Relaxed structures from a DFT study of an O vacancy near the interface of amorphous HfO2 on amorphous In3GaZn2O8

They can include metastable forms and reference structures, such as a clean host or a free molecule. Learned potentials proposed many of the starting structures, and made any amorphous part.

A periodic cell (Ga10Hf40In30O159Zn20), relaxed in r2SCAN:
259
Lattice="11 0 0 0 11 0 0 0 26.6804" pbc="T T T"
O 4.316 5.707 0.313
In 1.717 9.255 0.291
O 5.062 10.958 0.478
Ga 0.818 4.069 0.731
O 3.475 8.239 0.704
O 10.472 5.363 0.862
In 9.601 1.82 0.951
Zn 5.046 1.834 1.063
O 0.409 7.745 1.101
O 6.967 5.276 1.417
Zn 6.893 7.382 1.424
O 8.844 7.322 1.539
O 7.406 9.641 1.464
In 9.617 9.361 1.806
O 0.525 2.605 1.876
O 0.7 10.178 1.915
O 1.916 5.016 1.996
In 4.833 9.493 1.98
In 1.799 0.953 2.146
In 3.657 6.464 2.112
In 8.857 5.253 2.315
Zn 7.232 0.359 2.369
O 3.534 2.151 2.383
Ga 0.733 6.444 2.407
O 9.236 0.378 2.468
O 6.367 2.212 2.521
Zn 5.919 4.078 2.479
O 9.091 3.184 2.733
O 5.378 7.584 2.742
O 3.123 10.396 2.966
Zn 3.006 3.765 3.338
O 2.124 7.313 3.292
O 4.576 4.989 3.475
O 10.509 5.854 3.649
O 5.784 10.651 3.563
Zn 4.306 0.891 3.776
In 1.563 9.213 3.787
O 10.279 9.047 3.896
Zn 7.733 2.419 3.957
In 10.938 3.437 3.963
O 0.7 1.292 4.197
O 7.876 5.603 4.221
In 9.971 0.105 4.521
In 5.767 6.556 4.661
In 9.244 7.349 4.702
O 8.015 0.67 4.926
O 1.836 3.81 4.876
O 7.276 8.059 4.908
O 3.541 1.403 5.42
In 6.653 9.913 5.363
O 7.021 3.082 5.659
O 9.76 3.65 5.66
O 3.872 6.87 5.745
Ga 8.062 4.643 5.85
O 1.894 9.157 5.849
In 1.561 1.447 6.168
In 2.607 5.234 6.227
O 6.302 5.469 6.366
O 4.757 9.71 6.404
O 10.752 0.126 6.51
O 9.889 7.992 6.573
Ga 3.42 8.414 6.618
Ga 4.255 0.451 6.823
In 7.637 1.443 6.925
Zn 5.475 3.579 6.865
Zn 0.314 9.232 6.956
O 7.512 10.37 7.228
O 5.574 1.558 7.442
O 8.796 5.36 7.444
O 0.989 5.565 7.448
O 3.782 4.16 7.525
In 10.529 4.024 7.683
O 2.731 0.459 7.839
O 0.836 2.35 7.957
Ga 9.144 7.097 7.95
O 9.034 2.337 8.13
Zn 6.423 6.066 8.152
O 2.975 8.091 8.447
In 10.33 0.613 8.546
O 6.34 4.082 8.82
O 7.546 7.589 8.782
O 0.528 9.767 8.873
Zn 1.407 6.679 8.972
In 7.072 9.73 9.119
O 10.412 7.039 9.307
Zn 5.381 1.286 9.416
Zn 2.139 2.068 9.367
In 2.628 9.996 9.374
In 4.336 4.469 9.551
O 4.877 10.337 9.673
O 7.236 1.113 9.796
In 7.995 3.336 9.791
O 10.033 4.266 9.835
O 5.29 6.456 9.758
O 9.104 10.04 9.77
O 4.001 2.456 9.948
O 2.665 5.638 10.23
Ga 10.532 8.796 10.265
O 10.433 1.233 10.512
In 3.674 7.45 10.637
O 2.312 0.5 10.753
Ga 9.793 5.919 10.813
O 1.376 7.945 10.754
In 6.982 7.086 10.999
O 1.652 2.99 11.243
O 7.991 5.281 11.201
O 6.702 9.151 11.187
In 8.559 0.553 11.299
O 9.179 7.664 11.363
In 10.606 3.051 11.604
Ga 5.151 10.106 11.586
Zn 0.733 0.365 11.792
O 8.497 2.696 11.804
O 3.495 9.161 11.871
In 3.525 1.931 11.978
In 2.053 4.844 12.108
O 10.832 9.667 12.078
O 4.019 4.054 12.169
O 10.9 5.268 12.22
O 5.383 0.877 12.32
O 5.286 6.801 12.46
In 1.364 8.345 12.82
Zn 8.116 4.26 12.923
O 10.793 1.452 13.139
In 9.148 8.786 13.124
Ga 5.003 5.151 13.203
O 8.201 10.799 13.206
O 2.232 6.501 13.518
O 5.335 9.75 13.612
O 2.632 0.916 13.657
O 6.435 4.183 13.784
Zn 3.416 10.171 13.911
O 1.212 3.832 14.047
O 10.73 7.59 14.014
Zn 5.868 7.924 13.963
O 7.735 7.662 14.058
Hf 6.248 0.404 14.244
O 9.303 4.615 14.416
Hf 0.113 5.628 14.401
Zn 9.573 0.61 14.657
Hf 1.063 1.92 14.666
O 2.289 8.882 14.855
O 4.337 5.317 14.972
O 5.268 2.018 15.112
Hf 3.111 6.943 15.404
O 0.355 10.829 15.358
O 7.809 0.282 15.595
Zn 8.385 6.764 15.565
O 10.29 2.277 15.664
Hf 5.854 3.985 15.723
O 4.892 7.907 15.657
O 1.565 5.762 15.997
O 5.17 10.688 15.992
O 2.39 2.016 16.299
O 7.005 5.504 16.337
O 10.068 5.974 16.27
O 7.516 2.854 16.381
Hf 9.297 3.886 16.395
Hf 1.077 9.553 16.659
Hf 4.33 1.378 16.822
O 7.604 7.979 17.037
Hf 5.735 8.972 17.14
O 4.558 3.458 17.233
O 2.415 7.845 17.304
Hf 7.83 1.054 17.415
O 10.686 8.273 17.365
O 0.131 4.067 17.575
Hf 0.628 6.377 17.721
O 9.493 10.721 17.678
Hf 2.022 3.311 17.862
O 5.931 1.347 18.217
O 8.636 4.682 18.185
O 9.299 2.121 18.288
Hf 7.114 6.059 18.297
O 1.353 10.653 18.316
O 5.261 7.474 18.382
Hf 8.933 8.878 18.363
O 7.152 10.102 18.431
O 4.378 9.97 18.465
O 3.405 1.974 18.707
O 2.165 5.139 18.75
O 0.96 2.116 19.095
Hf 10.536 0.578 19.22
O 5.921 4.872 19.204
Hf 5.236 3.06 19.44
Hf 3.545 8.172 19.355
Hf 10.052 3.697 19.457
O 10.665 5.842 19.513
O 8.344 7.223 19.486
O 1.438 7.701 19.719
O 10.022 9.51 19.969
Hf 5.861 10.679 20.023
Hf 2.541 0.675 20.057
O 6.839 2.503 20.45
O 3.601 6.6 20.644
O 4.538 1.036 20.707
O 9.865 1.926 20.7
O 8.687 4.511 20.699
Hf 1.521 5.766 20.668
O 2.706 9.69 20.702
O 5.069 9.039 20.864
O 0.681 0.165 20.951
O 0.489 3.98 21.039
O 4.298 3.709 21.121
Hf 9.277 6.348 21.168
Hf 0.691 9.065 21.196
O 7.34 10.64 21.306
O 2.317 1.913 21.68
O 0.091 6.969 21.877
Hf 7.489 3.501 22.007
Hf 0.339 2.124 22.1
O 8.024 7.623 22.08
Hf 4.388 5.512 22.225
O 6.401 5.211 22.355
O 2.254 5.635 22.54
Hf 3.902 9.116 22.591
Hf 8.203 9.545 22.648
Hf 4.154 2.15 22.652
O 1.961 8.555 22.802
O 10.219 9.396 22.765
O 4.178 0.021 23.081
O 8.834 5.35 23.054
O 6.189 2.346 23.204
O 8.905 2.609 23.249
O 4.829 7.361 23.235
O 4.035 4.049 23.602
O 0.607 0.659 23.709
O 0.452 3.239 23.797
Hf 7.235 6.602 23.806
Hf 1.343 6.869 23.849
O 7.262 8.668 24.231
O 8.626 10.932 24.203
O 3.226 1.838 24.537
Hf 9.733 4.183 24.532
Hf 7.522 1.69 24.667
Hf 10.5 10.231 24.695
O 3.768 9.17 24.813
O 6.128 0.186 24.888
O 10.916 5.894 24.878
O 5.74 5.772 24.982
O 2.804 6.291 25.027
Hf 4.113 0.098 25.245
O 0.583 8.488 25.224
Hf 1.178 1.855 25.289
O 8.022 3.517 25.442
O 8.39 6.276 25.457
Hf 3.856 4.279 25.585
Hf 4.479 7.364 25.614
Hf 7.263 9.893 26.083
O 10.83 0.534 26.189
O 10.581 3.085 26.156
O 9.271 9.14 26.185
O 5.288 3.102 26.316
O 2.148 3.505 26.257
Zn 6.74 4.661 26.301
Hf 10.014 7.103 26.344
O 2.369 0.279 26.436
O 6.065 8.248 26.516
O 7.931 0.954 26.593

A periodic cell (Ga10Hf40In30O159Zn20), relaxed in r2SCAN:
259
Lattice="11 0 0 0 11 0 0 0 26.6804" pbc="T T T"
O 4.342 5.726 0.322
In 1.724 9.247 0.27
O 5.066 10.99 0.514
Ga 0.843 4.07 0.738
O 3.475 8.251 0.725
O 10.512 5.382 0.906
In 9.63 1.821 0.954
Zn 5.073 1.862 1.071
O 0.402 7.776 1.123
O 6.997 5.286 1.431
Zn 6.907 7.383 1.427
O 7.426 9.64 1.48
O 8.856 7.328 1.585
In 9.629 9.374 1.802
O 0.579 2.603 1.908
O 0.718 10.193 1.924
In 1.875 0.942 2.019
O 1.94 5.03 1.993
In 4.86 9.495 1.968
In 3.663 6.485 2.105
Zn 7.231 0.395 2.293
In 8.883 5.253 2.334
O 3.57 2.154 2.406
Ga 0.736 6.446 2.401
O 9.245 0.391 2.486
O 6.414 2.249 2.521
Zn 5.931 4.099 2.472
O 9.136 3.186 2.76
O 5.385 7.594 2.763
O 3.137 10.4 2.963
Zn 3.026 3.781 3.313
O 2.125 7.32 3.291
O 4.597 5.006 3.474
O 5.801 10.686 3.551
O 10.517 5.896 3.664
Zn 4.282 0.867 3.812
In 1.566 9.224 3.752
O 10.285 9.073 3.901
Zn 7.756 2.406 3.973
In 10.985 3.4 3.975
O 0.702 1.282 4.246
O 7.894 5.615 4.229
In 9.97 0.115 4.53
In 5.77 6.57 4.667
In 9.248 7.36 4.681
O 1.859 3.891 4.826
O 7.286 8.081 4.883
O 8.027 0.67 4.958
In 6.651 9.931 5.345
O 3.527 1.379 5.455
O 9.795 3.659 5.645
O 7.059 3.073 5.676
O 3.861 6.891 5.733
Ga 8.082 4.639 5.844
O 1.87 9.179 5.814
In 1.558 1.302 6.212
In 2.618 5.244 6.237
O 6.311 5.474 6.348
O 4.747 9.708 6.347
O 10.716 0.078 6.527
O 9.891 7.978 6.55
Ga 3.396 8.437 6.608
Ga 4.26 0.429 6.869
Zn 5.495 3.568 6.866
In 7.638 1.422 6.98
Zn 0.32 9.198 6.985
O 7.469 10.35 7.226
O 5.572 1.56 7.426
O 8.809 5.357 7.421
O 3.816 4.19 7.511
O 1.005 5.572 7.453
In 10.555 4.018 7.677
O 2.716 0.351 7.833
O 0.863 2.33 7.925
Ga 9.128 7.102 7.935
O 9.088 2.327 8.097
Zn 6.443 6.036 8.15
O 2.965 8.093 8.412
In 10.349 0.59 8.58
O 7.531 7.587 8.748
O 6.363 4.049 8.783
O 0.536 9.751 8.877
Zn 1.403 6.71 8.993
In 7.033 9.711 9.132
O 10.387 7.036 9.277
Zn 5.415 1.305 9.446
Zn 2.101 2.062 9.394
In 2.655 9.945 9.467
In 4.352 4.442 9.562
O 4.921 10.39 9.619
O 7.29 1.157 9.716
O 9.088 10.036 9.742
In 8.027 3.346 9.77
O 10.037 4.266 9.8
O 5.335 6.388 9.757
O 3.994 2.446 9.905
O 2.678 5.648 10.188
Ga 10.535 8.796 10.29
O 10.46 1.232 10.528
O 2.291 0.533 10.722
In 3.758 7.356 10.682
Ga 9.795 5.933 10.791
O 1.278 7.901 10.761
In 6.995 7.074 11.043
O 1.647 3.037 11.18
O 7.998 5.275 11.17
O 6.577 9.088 11.152
In 8.574 0.572 11.268
O 9.158 7.682 11.341
In 10.613 3.066 11.619
O 3.459 9.155 11.578
Ga 5.087 10.124 11.632
O 8.496 2.704 11.776
Zn 0.796 0.403 11.905
In 3.547 1.947 11.96
O 4.044 4.093 12.09
In 2.046 4.871 12.086
O 10.838 9.707 12.084
O 5.418 0.91 12.235
O 10.869 5.264 12.183
O 5.247 6.821 12.457
In 1.416 8.4 12.813
Zn 8.094 4.25 12.913
O 8.055 10.68 13.03
In 9.141 8.799 13.122
O 10.772 1.521 13.17
Ga 4.979 5.161 13.218
O 2.284 6.52 13.441
O 2.528 0.982 13.525
O 5.188 9.85 13.659
O 6.412 4.175 13.761
O 10.704 7.581 13.936
Zn 5.815 8.043 13.936
O 1.232 3.917 13.953
O 7.677 7.653 13.994
Hf 6.33 0.4 14.184
O 9.263 4.645 14.401
Hf 0.073 5.662 14.383
Zn 9.76 0.732 14.692
Hf 1.173 2.05 14.675
O 2.212 8.793 14.788
Zn 3.295 10.536 14.824
O 4.327 5.313 14.977
O 5.233 1.966 15.079
O 8.058 0.421 15.388
Hf 3.112 6.968 15.388
O 0.472 10.929 15.398
Zn 8.307 6.72 15.509
O 10.422 2.419 15.688
Hf 5.837 3.926 15.723
O 4.888 7.965 15.663
O 1.525 5.829 15.953
O 2.46 2.316 16.238
O 5.838 10.79 16.186
O 10.028 5.986 16.264
O 7.508 2.826 16.352
Hf 9.274 3.901 16.401
O 6.977 5.466 16.356
Hf 1.229 9.648 16.656
Hf 4.366 1.257 16.811
O 7.638 7.952 17.016
Hf 5.797 8.941 17.164
Hf 7.79 0.943 17.299
O 4.667 3.406 17.296
O 2.494 7.836 17.329
O 10.78 8.295 17.364
O 0.118 4.109 17.615
O 9.485 10.686 17.639
Hf 0.626 6.4 17.703
Hf 2.006 3.316 17.9
O 8.618 4.653 18.209
O 5.956 1.297 18.306
O 9.23 2.068 18.273
Hf 7.082 6.031 18.319
Hf 8.997 8.827 18.333
O 5.3 7.426 18.423
O 1.328 10.669 18.405
O 4.431 9.952 18.453
O 7.215 10.029 18.51
O 3.376 1.913 18.668
O 2.177 5.162 18.749
O 0.903 2.119 19.109
Hf 10.489 0.562 19.212
O 5.954 4.84 19.302
Hf 3.567 8.162 19.326
Hf 5.237 3.017 19.422
Hf 10.025 3.669 19.439
O 10.66 5.856 19.526
O 8.341 7.197 19.482
O 1.445 7.705 19.733
O 10.011 9.493 19.978
Hf 5.901 10.711 20.018
Hf 2.513 0.663 20.051
O 6.815 2.463 20.504
O 4.517 1.036 20.713
O 9.832 1.922 20.709
O 8.701 4.5 20.738
Hf 1.514 5.77 20.655
O 3.603 6.609 20.654
O 2.71 9.69 20.707
O 5.081 9.061 20.873
O 0.652 0.17 20.975
O 0.482 3.976 21.04
O 4.279 3.696 21.123
Hf 9.28 6.347 21.146
Hf 0.694 9.068 21.187
O 7.325 10.671 21.376
O 2.304 1.909 21.692
O 0.087 6.973 21.895
Hf 7.476 3.486 22.006
Hf 0.328 2.128 22.072
O 8.021 7.623 22.09
Hf 4.389 5.496 22.194
O 6.402 5.209 22.375
O 2.256 5.632 22.541
Hf 4.146 2.143 22.634
Hf 3.908 9.123 22.563
Hf 8.196 9.54 22.664
O 1.962 8.56 22.811
O 10.212 9.406 22.787
O 4.194 0.018 23.102
O 8.845 5.366 23.09
O 6.181 2.354 23.256
O 8.886 2.608 23.282
O 4.812 7.367 23.26
O 4.034 4.051 23.608
O 0.61 0.658 23.722
O 0.436 3.233 23.807
Hf 7.249 6.594 23.801
Hf 1.348 6.868 23.83
O 7.266 8.655 24.264
O 8.613 10.923 24.256
O 3.214 1.826 24.544
Hf 9.73 4.189 24.535
Hf 7.517 1.705 24.689
Hf 10.505 10.241 24.689
O 3.743 9.188 24.85
O 6.13 0.184 24.925
O 10.925 5.9 24.9
O 5.752 5.783 24.994
O 2.804 6.3 25.049
O 0.584 8.495 25.238
Hf 4.123 0.107 25.252
Hf 1.179 1.88 25.269
O 8.053 3.508 25.5
O 8.39 6.28 25.498
Hf 3.872 4.301 25.581
Hf 4.484 7.376 25.591
Hf 7.281 9.887 26.085
O 10.846 0.552 26.202
O 10.606 3.111 26.193
O 9.289 9.143 26.219
O 5.305 3.126 26.332
O 2.176 3.504 26.271
Zn 6.764 4.688 26.303
Hf 10.026 7.104 26.351
O 2.388 0.304 26.508
O 7.929 0.956 26.648
O 6.044 8.277 26.56

A periodic cell (Ga10Hf40In30O159Zn20, charge +2), relaxed in r2SCAN:
259
Lattice="11 0 0 0 11 0 0 0 26.6804" pbc="T T T"
O 4.344 5.73 0.33
In 1.728 9.257 0.283
O 5.084 10.983 0.511
Ga 0.844 4.077 0.743
O 3.482 8.257 0.73
O 10.513 5.389 0.903
In 9.632 1.827 0.957
Zn 5.081 1.859 1.07
O 0.407 7.782 1.127
O 6.997 5.291 1.436
Zn 6.912 7.39 1.436
O 7.43 9.649 1.488
O 8.861 7.337 1.587
In 9.637 9.38 1.807
O 0.579 2.609 1.908
O 0.724 10.198 1.936
In 1.875 0.951 2.036
O 1.942 5.033 2.001
In 4.863 9.5 1.981
In 3.669 6.488 2.118
Zn 7.238 0.391 2.32
In 8.885 5.259 2.33
O 3.577 2.156 2.407
Ga 0.742 6.452 2.406
O 9.254 0.396 2.485
O 6.416 2.246 2.519
Zn 5.931 4.099 2.473
O 9.141 3.194 2.759
O 5.391 7.599 2.772
O 3.144 10.406 2.972
Zn 3.028 3.783 3.312
O 2.13 7.321 3.303
O 4.601 5.006 3.483
O 5.804 10.685 3.569
O 10.525 5.889 3.667
Zn 4.291 0.879 3.809
In 1.581 9.227 3.766
O 10.299 9.076 3.911
Zn 7.764 2.415 3.957
In 10.987 3.415 3.972
O 0.712 1.292 4.247
O 7.906 5.618 4.234
In 9.986 0.121 4.524
In 5.784 6.565 4.667
In 9.26 7.363 4.681
O 1.867 3.867 4.841
O 8.04 0.672 4.941
O 7.297 8.073 4.911
In 6.665 9.927 5.35
O 3.539 1.376 5.462
O 7.06 3.076 5.66
O 9.798 3.647 5.654
Ga 8.093 4.638 5.842
O 3.878 6.878 5.754
O 1.901 9.18 5.834
In 1.571 1.339 6.207
In 2.629 5.233 6.23
O 6.319 5.462 6.35
O 4.771 9.704 6.387
O 10.741 0.082 6.527
O 9.911 7.968 6.557
Ga 3.421 8.427 6.618
Zn 5.501 3.565 6.848
Ga 4.273 0.431 6.868
In 7.657 1.438 6.939
Zn 0.335 9.199 6.976
O 7.521 10.364 7.216
O 5.597 1.553 7.432
O 8.808 5.343 7.438
O 3.816 4.159 7.509
O 1.016 5.551 7.454
In 10.558 4.006 7.678
O 2.741 0.395 7.864
O 0.864 2.322 7.947
Ga 9.144 7.088 7.931
O 9.077 2.32 8.114
Zn 6.461 6.029 8.141
O 2.989 8.085 8.439
In 10.349 0.583 8.564
O 6.372 4.035 8.795
O 7.551 7.588 8.757
O 0.56 9.745 8.884
Zn 1.399 6.665 8.992
In 7.088 9.732 9.112
O 10.4 7.025 9.282
Zn 5.429 1.311 9.431
Zn 2.138 2.048 9.385
In 2.666 9.96 9.449
In 4.367 4.428 9.542
O 4.942 10.371 9.614
O 5.341 6.39 9.738
O 7.288 1.119 9.771
In 8.036 3.333 9.78
O 10.062 4.255 9.818
O 9.124 10.034 9.764
O 4.01 2.436 9.943
O 2.688 5.606 10.201
Ga 10.552 8.773 10.274
O 10.456 1.235 10.51
In 3.732 7.367 10.594
O 2.32 0.512 10.769
Ga 9.815 5.917 10.798
O 1.309 7.863 10.765
In 7.016 7.087 10.994
O 1.668 2.995 11.237
O 8.014 5.277 11.171
O 6.699 9.141 11.162
In 8.586 0.557 11.301
O 9.19 7.663 11.358
In 10.625 3.054 11.617
O 3.489 9.138 11.589
Ga 5.139 10.099 11.551
Zn 0.748 0.372 11.813
O 8.515 2.699 11.79
In 3.53 1.932 11.993
O 4.033 4.061 12.146
In 2.061 4.849 12.106
O 10.857 9.67 12.073
O 10.907 5.258 12.203
O 5.405 0.886 12.27
O 5.296 6.809 12.425
In 1.419 8.37 12.807
Zn 8.127 4.262 12.909
O 10.791 1.454 13.136
In 9.187 8.784 13.126
Ga 5.008 5.163 13.188
O 8.209 10.805 13.204
O 2.27 6.512 13.491
O 5.265 9.755 13.535
O 2.647 0.934 13.688
O 6.443 4.197 13.756
Zn 5.866 7.95 13.935
O 1.203 3.835 14.031
O 10.761 7.594 13.991
O 7.736 7.693 14.042
Hf 6.226 0.405 14.196
Zn 3.491 10.294 14.292
O 9.307 4.618 14.401
Hf 0.107 5.634 14.393
Zn 9.547 0.603 14.683
Hf 1.042 1.927 14.674
O 2.286 8.885 14.826
O 4.348 5.326 14.954
O 5.289 2.016 15.09
Hf 3.111 6.943 15.393
O 0.346 10.83 15.355
O 7.723 0.238 15.603
Zn 8.371 6.794 15.563
O 4.892 7.922 15.628
O 10.255 2.27 15.659
Hf 5.869 3.991 15.699
O 4.969 10.673 15.896
O 1.558 5.77 15.983
O 2.374 2.051 16.302
O 7.029 5.497 16.323
O 10.057 5.989 16.256
O 7.517 2.848 16.366
Hf 9.282 3.904 16.392
Hf 1.05 9.555 16.68
Hf 4.309 1.425 16.813
O 7.583 7.986 17.038
Hf 5.707 8.982 17.135
O 4.58 3.474 17.211
O 2.39 7.868 17.284
Hf 7.823 1.063 17.411
O 10.661 8.276 17.374
O 0.111 4.077 17.569
Hf 0.613 6.385 17.713
O 9.482 10.728 17.673
Hf 1.994 3.329 17.875
O 5.916 1.342 18.191
O 8.625 4.689 18.19
O 9.286 2.127 18.301
Hf 7.108 6.066 18.291
O 1.335 10.666 18.322
O 5.24 7.485 18.353
Hf 8.91 8.889 18.372
O 7.132 10.11 18.425
O 4.373 9.975 18.463
O 3.399 2.002 18.706
O 2.15 5.158 18.746
O 0.946 2.129 19.106
Hf 10.518 0.588 19.228
O 5.915 4.884 19.207
Hf 5.236 3.07 19.437
Hf 3.537 8.185 19.368
Hf 10.037 3.708 19.464
O 10.656 5.857 19.515
O 8.326 7.231 19.491
O 1.439 7.72 19.725
O 10.011 9.523 19.974
Hf 5.851 10.682 20.026
Hf 2.531 0.693 20.057
O 6.835 2.499 20.445
O 3.599 6.603 20.645
O 4.53 1.042 20.706
O 9.853 1.943 20.714
O 8.682 4.527 20.716
Hf 1.514 5.784 20.672
O 2.698 9.71 20.711
O 5.053 9.039 20.862
O 0.672 0.184 20.958
O 0.486 3.993 21.045
O 4.315 3.714 21.131
Hf 9.272 6.366 21.17
Hf 0.684 9.081 21.202
O 7.325 10.638 21.317
O 2.317 1.926 21.686
O 0.088 6.985 21.882
Hf 7.48 3.499 22.004
Hf 0.339 2.141 22.096
O 8.02 7.64 22.096
Hf 4.391 5.52 22.227
O 6.407 5.22 22.372
O 2.256 5.648 22.548
Hf 3.895 9.132 22.597
Hf 4.155 2.155 22.656
Hf 8.193 9.559 22.668
O 1.956 8.57 22.814
O 10.21 9.416 22.78
O 4.199 0.03 23.099
O 8.847 5.376 23.076
O 6.191 2.353 23.224
O 8.893 2.628 23.269
O 4.814 7.379 23.253
O 4.037 4.058 23.614
O 0.613 0.67 23.719
O 0.446 3.249 23.812
Hf 7.25 6.609 23.814
Hf 1.351 6.878 23.855
O 8.621 10.944 24.239
O 7.265 8.673 24.262
O 3.222 1.835 24.548
Hf 9.732 4.202 24.541
Hf 7.523 1.714 24.689
Hf 10.505 10.249 24.698
O 3.751 9.193 24.845
O 6.134 0.2 24.92
O 10.925 5.91 24.901
O 5.749 5.793 24.994
O 2.809 6.308 25.053
O 0.588 8.505 25.241
Hf 4.128 0.115 25.263
Hf 1.184 1.885 25.28
O 8.046 3.524 25.486
O 8.396 6.285 25.492
Hf 3.873 4.305 25.595
Hf 4.488 7.384 25.616
Hf 7.277 9.902 26.097
O 10.855 0.553 26.204
O 10.603 3.113 26.19
O 9.286 9.154 26.215
O 5.308 3.127 26.33
O 2.175 3.51 26.275
Zn 6.762 4.694 26.309
Hf 10.026 7.116 26.358
O 2.396 0.311 26.511
O 7.94 0.966 26.635
O 6.056 8.278 26.561
